Relaxed crystal structures

Hg3TiS2F6 (P-3m1), relaxed in r2SCAN+U+rVV10:
{"group": "P-3m1", "cell": {"a": 7.507, "c": 4.51}, "sites": [["Hg", "3e", 0.5, 0, 0], ["Ti", "1b", 0, 0, 0.5], ["S", "2d", "1/3", "2/3", 0.2094], ["F", "6i", 0.1192, 0.8808, 0.2668]]}

MgTiF6 (R-3), relaxed in r2SCAN+U+rVV10:
{"group": "R-3", "cell": {"a": 5.051, "c": 13.406}, "sites": [["Mg", "3a", 0, 0, 0], ["Ti", "3b", 0, 0, 0.5], ["F", "18f", 0.0097, 0.3926, 0.2476]]}

BaTiF6 (R-3m), relaxed in r2SCAN+U+rVV10:
{"group": "R-3m", "cell": {"a": 7.364, "c": 7.182}, "sites": [["Ba", "3a", 0, 0, 0], ["Ti", "3b", 0, 0, 0.5], ["F", "18h", 0.1169, 0.8831, 0.6576]]}

Ba2TiOF6 (C2/m), relaxed in r2SCAN+U+rVV10:
{"group": "C2/m", "cell": {"a": 13.977, "b": 5.66, "c": 8.93, "beta": 124.41}, "sites": [["Ba", "4i", 0.0623, 0, 0.8202], ["Ba", "4i", 0.3434, 0, 0.7157], ["Ti", "4i", 0.3336, 0, 0.3002], ["O", "4i", 0.4336, 0, 0.2496], ["F", "4g", 0, 0.247, 0], ["F", "4i", 0.192, 0, 0.3393], ["F", "8j", 0.1151, 0.249, 0.5256], ["F", "8j", 0.2365, 0.241, 0.1288]]}

ZnTiF6 (R-3), relaxed in r2SCAN+U+rVV10:
{"group": "R-3", "cell": {"a": 4.985, "c": 13.58}, "sites": [["Zn", "3a", 0, 0, 0], ["Ti", "3b", 0, 0, 0.5], ["F", "18f", 0.0132, 0.3768, 0.2467]]}

K2TiHF7 (P21/m), relaxed in r2SCAN+U+rVV10:
{"group": "P2_1/m", "cell": {"a": 6.342, "b": 5.782, "c": 8.46, "beta": 100.49}, "sites": [["K", "2e", 0.1774, 0.25, 0.1634], ["K", "2e", 0.7737, 0.25, 0.5177], ["Ti", "2e", 0.3104, 0.25, 0.7176], ["H", "2e", 0.6685, 0.25, 0.9576], ["F", "2e", 0.2032, 0.25, 0.4953], ["F", "2e", 0.4277, 0.25, 0.9415], ["F", "2e", 0.8161, 0.25, 0.9439], ["F", "4f", 0.1101, 0.0227, 0.7383], ["F", "4f", 0.4919, 0.5224, 0.3154]]}

BaTiF6 (Fm-3m), relaxed in r2SCAN+U+rVV10:
{"group": "Fm-3m", "cell": {"a": 8.912}, "sites": [["Ti", "4a", 0, 0, 0], ["Ba", "4b", 0.5, 0.5, 0.5], ["F", "24e", 0.2102, 0, 0]]}

K2TiF6 (P-3m1), relaxed in r2SCAN+U+rVV10:
{"group": "P-3m1", "cell": {"a": 5.658, "c": 4.542}, "sites": [["Ti", "1a", 0, 0, 0], ["K", "2d", "1/3", "2/3", 0.7029], ["F", "6i", 0.1591, 0.8409, 0.2289]]}
